Relaxed point defects in Sr3Ni2In3 (C2/m)

Each is one defect in a periodic cell, named by the atoms that it adds and removes. Nearby atoms may have rearranged, and its site needn't be the most stable one. Unless it was free, the lattice is the bulk crystal's, which may come from another functional.

One interstitial H atom (HIn12Ni8Sr12), relaxed in r2SCAN with the lattice free:
33
Lattice="-8.1876 -2.1164 -5.5422 1.0227 -8.4916 -5.5703 -1.0164 -8.4997 5.5838" pbc="T T T"
Sr -4.803 -10.575 -7.922
H -3.5 -8.504 -7.7
Ni -3.145 -8.498 -6.167
In -1.637 -10.599 -5.89
Sr -8.174 -10.622 -5.564
Ni -4.075 -14.865 -5.159
In -5.542 -4.243 -5.161
In -5.536 -12.757 -5.129
Ni -4.101 -10.638 -5.082
In -5.529 -8.494 -5.103
Ni -4.102 -6.359 -5.085
Sr -2.362 -12.781 -3.164
Sr -2.385 -8.504 -3.178
Sr -2.384 -4.221 -3.174
In -8.676 -12.759 -2.767
In 0.485 -10.627 -2.83
In -8.657 -8.494 -2.776
In 0.454 -6.369 -2.826
Sr -5.811 -10.639 -2.361
Sr -5.826 -6.341 -2.361
Sr -5.804 -14.922 -2.341
Ni -4.087 -12.76 -0.387
In -2.64 -10.631 -0.395
Ni -4.087 -8.502 -0.419
In -2.64 -6.373 -0.405
Ni -4.093 -4.246 -0.387
In -2.654 -14.9 -0.297
Sr 0.009 -12.756 -0.008
Sr -9.191 -10.62 0.02
Sr 0.005 -4.256 -0.021
Ni -5.101 -10.631 0.41
In -6.547 -8.499 0.388
Sr -3.369 -8.504 2.383
